Relaxed structures: I41/amd Sn(101) on P-3m1 Co2AlSi2(0001)

4 cells of Sn(101) on 6 of Co2AlSi2(0001), with [10-1] along [1-100]; the film is strained by +1.2% and −0.2% in the plane and −0.4% along its normal. The learned potential PET-MAD placed the film on the substrate, for up to three pairs of terminations. DFT then relaxed up to 6 Å on each side of the interface, with the rest of the substrate held and the rest of the film rigid, and the same atoms of each slab alone.

The interface (Al18Co36Si36Sn40), relaxed in r2SCAN+rVV10:
130
Lattice="0 6.7271 0 -11.6516 0 0 0 0 40.32" pbc="T T F"
Si -7.768 2.247 7.241
Si -3.884 2.247 7.241
Si 0 2.247 7.241
Si -9.71 5.611 7.241
Si -5.826 5.611 7.241
Si -1.942 5.611 7.241
Co -9.708 1.126 7.985
Co -5.824 1.126 7.985
Co -1.94 1.126 7.985
Co -11.65 4.49 7.985
Co -7.766 4.49 7.985
Co -3.882 4.49 7.985
Al -7.768 0.006 8.653
Al -3.884 0.006 8.653
Al 0 0.006 8.653
Al -9.71 3.369 8.653
Al -5.826 3.369 8.653
Al -1.942 3.369 8.653
Co -7.768 2.248 9.528
Co -3.884 2.248 9.528
Co 0 2.248 9.528
Co -9.71 5.611 9.528
Co -5.826 5.611 9.528
Co -1.942 5.611 9.528
Si -9.71 1.126 10.319
Si -5.826 1.126 10.319
Si -1.942 1.126 10.319
Si -7.768 4.49 10.319
Si -3.884 4.49 10.319
Si 0 4.49 10.319
Si -7.769 2.244 11.755
Si -3.885 2.244 11.755
Si -0.001 2.244 11.755
Si -9.711 5.608 11.755
Si -5.827 5.608 11.755
Si -1.943 5.608 11.755
Co -9.71 1.121 12.591
Co -5.826 1.121 12.591
Co -1.942 1.121 12.591
Co -7.768 4.485 12.591
Co -3.884 4.485 12.591
Co 0 4.485 12.591
Al -7.768 0 13.333
Al -3.884 0 13.333
Al 0 0 13.333
Al -9.71 3.364 13.333
Al -5.826 3.364 13.333
Al -1.942 3.364 13.333
Co -7.768 2.242 14.074
Co -3.884 2.242 14.074
Co 0 2.242 14.074
Co -9.71 5.606 14.074
Co -5.826 5.606 14.074
Co -1.942 5.606 14.074
Si -9.71 1.121 14.925
Si -5.828 1.121 14.92
Si -1.938 1.12 14.919
Si -7.772 4.483 14.919
Si -3.882 4.485 14.92
Si 0 4.485 14.925
Si -11.644 2.249 16.331
Si -7.777 2.245 16.33
Si -3.876 2.245 16.317
Si -9.717 5.613 16.331
Si -5.833 5.608 16.317
Si -1.932 5.609 16.33
Co -9.707 1.133 17.171
Co -5.828 1.122 17.159
Co -1.938 1.128 17.158
Co -7.772 4.491 17.158
Co -3.881 4.486 17.159
Co -0.003 4.496 17.171
Al -7.772 0.009 17.916
Al -0.001 0.012 17.94
Al -9.708 3.376 17.94
Al -5.823 3.359 17.87
Al -1.937 3.373 17.916
Al -3.886 6.722 17.87
Co -7.761 2.246 18.72
Co -3.873 2.241 18.687
Co -11.637 2.256 18.715
Co -9.723 5.62 18.715
Co -5.836 5.604 18.687
Co -1.948 5.61 18.72
Si -5.787 1.078 19.432
Si -1.956 1.109 19.416
Si -3.922 4.442 19.432
Si -7.753 4.473 19.416
Si -9.692 1.16 19.466
Si -0.017 4.523 19.467
Sn -0.349 2.222 21.308
Sn -6.95 2.579 21.336
Sn -9.36 5.586 21.308
Sn -2.76 5.942 21.337
Sn -3.815 2.188 21.366
Sn -5.895 5.552 21.366
Sn -9.374 1.59 22.471
Sn -0.335 4.953 22.47
Sn -6.243 0.519 24.342
Sn -3.462 3.882 24.342
Sn -0.515 0.552 24.401
Sn -9.191 3.916 24.401
Sn -3.383 0.026 25.02
Sn -9.183 0.08 25.017
Sn -6.322 3.389 25.02
Sn -0.522 3.444 25.017
Sn -9.222 2.309 27.048
Sn -3.397 2.309 27.048
Sn -6.309 5.672 27.048
Sn -0.484 5.672 27.048
Sn -6.311 1.904 27.754
Sn -0.485 1.904 27.754
Sn -9.224 5.267 27.754
Sn -3.398 5.267 27.754
Sn -9.223 0.762 29.888
Sn -3.397 0.762 29.888
Sn -6.31 4.126 29.888
Sn -0.484 4.126 29.888
Sn -6.311 0.373 30.516
Sn -0.485 0.373 30.516
Sn -9.224 3.737 30.516
Sn -3.398 3.737 30.516
Sn -6.301 2.643 32.578
Sn -0.476 2.643 32.578
Sn -9.214 6.007 32.578
Sn -3.389 6.007 32.578
Sn -9.217 2.174 33.138
Sn -3.391 2.174 33.138
Sn -6.304 5.538 33.138
Sn -0.478 5.538 33.138

The strained slab of I41/amd Sn(101) alone (Sn40), relaxed in r2SCAN+rVV10:
40
Lattice="0 6.7271 0 -11.6516 0 0 0 0 25.6" pbc="T T F"
Sn -9.226 5.606 7.249
Sn -3.401 5.606 7.25
Sn -6.314 2.243 7.25
Sn -0.488 2.243 7.25
Sn -9.227 1.788 7.576
Sn -3.401 1.788 7.577
Sn -6.313 5.153 7.577
Sn -0.488 5.152 7.576
Sn -6.312 0.493 9.74
Sn -0.487 0.492 9.74
Sn -9.225 3.855 9.74
Sn -3.399 3.855 9.74
Sn -9.225 0.169 10.251
Sn -3.4 0.169 10.251
Sn -6.312 3.533 10.251
Sn -0.486 3.533 10.251
Sn -9.222 2.332 12.44
Sn -3.396 2.332 12.44
Sn -6.309 5.695 12.44
Sn -0.483 5.695 12.44
Sn -6.311 1.927 13.146
Sn -0.485 1.927 13.146
Sn -9.223 5.29 13.146
Sn -3.398 5.29 13.146
Sn -9.222 0.785 15.279
Sn -3.396 0.785 15.279
Sn -6.309 4.148 15.279
Sn -0.483 4.148 15.279
Sn -6.311 0.396 15.908
Sn -0.485 0.396 15.908
Sn -9.224 3.76 15.908
Sn -3.398 3.76 15.908
Sn -6.301 2.666 17.969
Sn -0.475 2.666 17.969
Sn -9.214 6.03 17.969
Sn -3.388 6.03 17.969
Sn -9.217 2.197 18.529
Sn -3.391 2.197 18.529
Sn -6.304 5.561 18.529
Sn -0.478 5.561 18.529
